Relaxed crystal structures

Nb3Ni3C (Fd-3m), relaxed in r2SCAN:
{"group": "Fd-3m", "origin": 2, "cell": {"a": 11.315}, "sites": [["Nb", "48f", 0.4289, 0.125, 0.125], ["Ni", "16c", 0, 0, 0], ["Ni", "32e", 0.2056, 0.2056, 0.2056], ["C", "16d", 0.5, 0.5, 0.5]]}

Nb4Zn2C (Fd-3m), relaxed in r2SCAN:
{"group": "Fd-3m", "origin": 2, "cell": {"a": 11.873}, "sites": [["Nb", "16c", 0, 0, 0], ["Nb", "48f", 0.4352, 0.125, 0.125], ["Zn", "32e", 0.2141, 0.2141, 0.2141], ["C", "16d", 0.5, 0.5, 0.5]]}

Nb4Ni2C (Fd-3m), relaxed in r2SCAN:
{"group": "Fd-3m", "origin": 2, "cell": {"a": 11.66}, "sites": [["Nb", "16c", 0, 0, 0], ["Nb", "48f", 0.4414, 0.125, 0.125], ["Ni", "32e", 0.2038, 0.2038, 0.2038], ["C", "16d", 0.5, 0.5, 0.5]]}

Nb4Ge2C (Fd-3m), relaxed in r2SCAN:
{"group": "Fd-3m", "origin": 2, "cell": {"a": 11.923}, "sites": [["Nb", "16c", 0, 0, 0], ["Nb", "48f", 0.4301, 0.125, 0.125], ["Ge", "32e", 0.2209, 0.2209, 0.2209], ["C", "16d", 0.5, 0.5, 0.5]]}

Nb4Ga2C (F-43m), relaxed in r2SCAN:
{"group": "F-43m", "cell": {"a": 11.929}, "sites": [["Nb", "16e", 0.8668, 0.8668, 0.8668], ["Nb", "24f", 0.3044, 0, 0], ["Nb", "24g", 0.4408, 0.25, 0.25], ["Ga", "16e", 0.0875, 0.0875, 0.0875], ["Ga", "16e", 0.6513, 0.6513, 0.6513], ["C", "16e", 0.3753, 0.3753, 0.3753]]}
